Relaxed structures: P-3m1 HfTe2(0001) on P-4m2 InGaAs2(112) [zincblende (110)]

11 cells of HfTe2(0001) on 3 of InGaAs2(112), with [5-4-10] along [20-1]; the film is strained by +1.5% and −4.1% in the plane and +1.2% along its normal. The learned potential PET-MAD placed the film on the substrate, for up to three pairs of terminations. DFT then relaxed up to 6 Å on each side of the interface, with the rest of the substrate held and the rest of the film rigid, and the same atoms of each slab alone.

The interface (66 As, 33 Ga, 22 Hf, 33 In and 44 Te atoms), relaxed in r2SCAN+rVV10:
198
Lattice="5.8388 8.3214 0 -11.6777 8.3214 0 0 0 48" pbc="T T F"
As -1.529 1.678 6.547
As -7.367 9.999 6.547
As -1.529 9.999 6.547
As -7.596 6.077 6.708
As -1.758 6.077 6.708
As 4.081 6.077 6.708
In -0.413 3.92 7.287
In -6.252 12.241 7.287
In -0.413 12.241 7.287
Ga -6.257 8.002 7.352
Ga -0.419 8.002 7.352
Ga 5.42 8.002 7.352
In -8.735 10.122 8.822
In -2.896 10.122 8.822
In 2.943 10.122 8.822
Ga -2.912 5.968 8.898
Ga 2.927 5.968 8.898
As -10.212 7.96 8.888
As -4.373 7.96 8.888
As 1.466 7.96 8.888
Ga -2.912 14.289 8.898
As -4.363 3.971 9.057
As 1.476 3.971 9.057
As -4.363 12.292 9.057
As -7.308 5.916 10.939
As -1.469 5.916 10.939
As -7.308 14.237 10.939
As -1.506 1.921 11.081
Ga -0.017 3.903 11.052
In -5.857 8.094 11.057
In -0.018 8.094 11.057
As -7.345 10.242 11.081
As -1.506 10.242 11.081
Ga -5.856 12.225 11.052
Ga -0.017 12.225 11.052
In -5.857 16.416 11.057
As -4.379 3.852 13.028
As 1.46 3.852 13.028
As -4.379 12.174 13.028
In -2.919 6.018 13.112
In 2.919 6.018 13.112
Ga -8.758 10.178 13.112
Ga -2.919 10.178 13.112
Ga 2.919 10.178 13.112
In -2.919 14.339 13.112
As -10.218 8.183 13.195
As -4.379 8.183 13.195
As 1.46 8.183 13.195
As -1.46 1.804 15.108
As -7.299 10.125 15.108
As -1.46 10.125 15.108
In 0 3.969 15.192
Ga -5.839 8.13 15.192
Ga 0 8.13 15.192
In -5.839 12.291 15.192
In 0 12.291 15.192
Ga -5.839 16.451 15.192
As -7.299 6.135 15.275
As -1.46 6.135 15.275
As -7.299 14.456 15.275
As -10.218 8.077 17.188
As -4.379 8.077 17.188
As 1.46 8.077 17.188
Ga -2.919 6.082 17.272
Ga 2.919 6.082 17.272
In -8.758 10.242 17.272
In -2.919 10.242 17.272
In 2.919 10.242 17.272
Ga -2.919 14.403 17.272
As -4.379 4.086 17.356
As 1.46 4.086 17.356
As -4.379 12.408 17.356
As -7.299 6.028 19.268
As -1.46 6.028 19.268
As -7.299 14.35 19.268
As -1.46 2.038 19.436
Ga 0 4.033 19.352
In -5.839 8.194 19.352
In 0 8.194 19.352
As -7.299 10.359 19.436
As -1.46 10.359 19.436
Ga -5.839 12.354 19.352
Ga 0 12.354 19.352
In -5.839 16.515 19.352
As -4.379 3.98 21.348
As 1.46 3.98 21.348
As -4.379 12.301 21.348
In -2.919 6.145 21.432
In 2.919 6.145 21.432
Ga -8.758 10.306 21.432
Ga -2.919 10.306 21.432
Ga 2.919 10.306 21.432
In -2.919 14.467 21.432
As -10.218 8.311 21.516
As -4.379 8.311 21.516
As 1.46 8.311 21.516
As -7.326 10.233 23.442
As -1.505 1.922 23.464
In -0.027 4.076 23.48
Ga -5.838 8.245 23.508
Ga -0.012 8.258 23.501
As -1.501 10.24 23.459
In -5.855 12.389 23.484
In -0.003 12.382 23.5
Ga -5.853 16.581 23.49
As -7.294 6.239 23.596
As 4.377 6.248 23.594
As -1.476 6.253 23.612
As -10.19 8.178 25.474
As -4.378 8.175 25.535
As 1.471 8.193 25.509
As 1.487 4.203 25.619
Ga 2.939 6.206 25.628
As -4.362 12.511 25.638
Ga -2.899 14.506 25.622
As -4.357 4.185 25.671
Ga -2.902 6.188 25.666
In -2.898 10.338 25.705
In 2.966 10.343 25.736
In -8.732 10.352 25.67
Ga -0.361 4.137 27.174
Ga -6.245 12.477 27.159
Ga -0.402 12.468 27.202
In -6.269 8.24 27.32
In -0.387 8.221 27.316
In 5.478 8.212 27.273
As -1.714 6.037 27.844
As -7.613 6.059 27.822
As 4.095 6.078 27.813
As -7.404 10.507 27.944
As -1.464 2.137 27.981
As -1.54 10.465 27.967
Te 1.382 2.179 31.027
Te 0.854 5.969 31.017
Te -3.936 15.043 31.039
Te -2.351 3.715 31.072
Te -6.041 5.198 31.061
Te -2.879 7.493 31.061
Te 4.023 8.236 31.056
Te -6.567 8.969 31.078
Te 0.335 9.748 31.054
Te -3.406 11.269 31.068
Te -7.114 12.761 31.072
Hf -0.057 3.922 32.801
Hf 3.122 6.187 32.826
Hf -7.498 6.928 32.835
Hf -0.583 7.698 32.814
Hf -11.208 8.463 32.813
Hf 2.61 9.985 32.842
Hf -8.031 10.719 32.831
Hf -1.121 11.479 32.831
Hf -4.843 13.007 32.835
Hf -3.77 5.453 32.853
Hf -4.293 9.232 32.855
Te -0.958 1.894 34.598
Te -4.687 3.398 34.609
Te 2.207 4.151 34.593
Te -1.484 5.67 34.599
Te -5.227 7.183 34.616
Te 1.683 7.934 34.597
Te -8.942 8.685 34.598
Te -2.016 9.444 34.608
Te -5.761 10.967 34.611
Te -2.566 13.225 34.608
Te -6.288 14.755 34.6
Te 1.304 2.093 37.912
Te -2.412 3.606 37.912
Te -6.127 5.119 37.912
Te 0.773 5.876 37.912
Te -2.942 7.388 37.912
Te 3.958 8.145 37.912
Te -6.658 8.901 37.912
Te 0.242 9.658 37.912
Te -3.473 11.171 37.912
Te -7.189 12.684 37.912
Te -4.004 14.953 37.912
Hf -0.137 3.828 39.681
Hf -3.852 5.34 39.681
Hf 3.048 6.097 39.681
Hf -7.568 6.854 39.681
Hf -0.668 7.61 39.681
Hf -11.284 8.367 39.681
Hf -4.383 9.123 39.681
Hf 2.517 9.879 39.681
Hf -8.099 10.636 39.681
Hf -1.198 11.392 39.681
Hf -4.914 12.905 39.681
Te -1.05 1.79 41.453
Te 2.134 4.059 41.453
Te -1.581 5.572 41.453
Te -5.297 7.085 41.453
Te 1.604 7.841 41.453
Te -9.012 8.598 41.453
Te -2.112 9.354 41.453
Te -5.828 10.867 41.453
Te 1.073 11.624 41.453
Te -2.643 13.137 41.453
Te -6.359 14.65 41.453

The strained slab of P-3m1 HfTe2(0001) alone (22 Hf and 44 Te atoms), relaxed in r2SCAN+rVV10:
66
Lattice="5.8388 8.3214 0 -11.6777 8.3214 0 0 0 24" pbc="T T F"
Te 1.382 2.179 6.801
Te -2.332 3.694 6.801
Te -6.048 5.206 6.801
Te 0.852 5.962 6.801
Te -2.863 7.474 6.802
Te 4.037 8.232 6.801
Te -6.579 8.987 6.801
Te 0.323 9.744 6.802
Te -3.394 11.257 6.802
Te -7.11 12.771 6.8
Te -3.925 15.039 6.801
Hf -0.055 3.915 8.575
Hf -3.77 5.428 8.577
Hf 3.129 6.182 8.575
Hf -7.488 6.938 8.575
Hf -0.585 7.698 8.577
Hf -11.204 8.453 8.575
Hf -4.304 9.209 8.575
Hf 2.6 9.967 8.576
Hf -8.018 10.72 8.575
Hf -1.116 11.479 8.577
Hf -4.834 12.992 8.575
Te -0.969 1.88 10.348
Te -4.685 3.393 10.348
Te 2.217 4.15 10.347
Te -1.499 5.663 10.348
Te -5.216 7.175 10.347
Te 1.685 7.932 10.347
Te -8.931 8.689 10.347
Te -2.03 9.445 10.348
Te -5.746 10.958 10.347
Te -2.562 13.228 10.348
Te -6.278 14.74 10.347
Te 1.304 2.093 13.659
Te -2.412 3.606 13.659
Te -6.127 5.119 13.659
Te 0.773 5.876 13.659
Te -2.942 7.388 13.659
Te 3.958 8.145 13.659
Te -6.658 8.901 13.659
Te 0.242 9.658 13.659
Te -3.473 11.171 13.659
Te -7.189 12.684 13.659
Te -4.004 14.953 13.659
Hf -0.137 3.828 15.427
Hf -3.852 5.34 15.427
Hf 3.048 6.097 15.427
Hf -7.568 6.854 15.427
Hf -0.668 7.61 15.427
Hf -11.284 8.367 15.427
Hf -4.383 9.123 15.427
Hf 2.517 9.879 15.427
Hf -8.099 10.636 15.427
Hf -1.198 11.392 15.427
Hf -4.914 12.905 15.427
Te -1.05 1.79 17.2
Te 2.134 4.059 17.2
Te -1.581 5.572 17.2
Te -5.297 7.085 17.2
Te 1.604 7.841 17.2
Te -9.012 8.598 17.2
Te -2.112 9.354 17.2
Te -5.828 10.867 17.2
Te 1.073 11.624 17.2
Te -2.643 13.137 17.2
Te -6.359 14.65 17.2
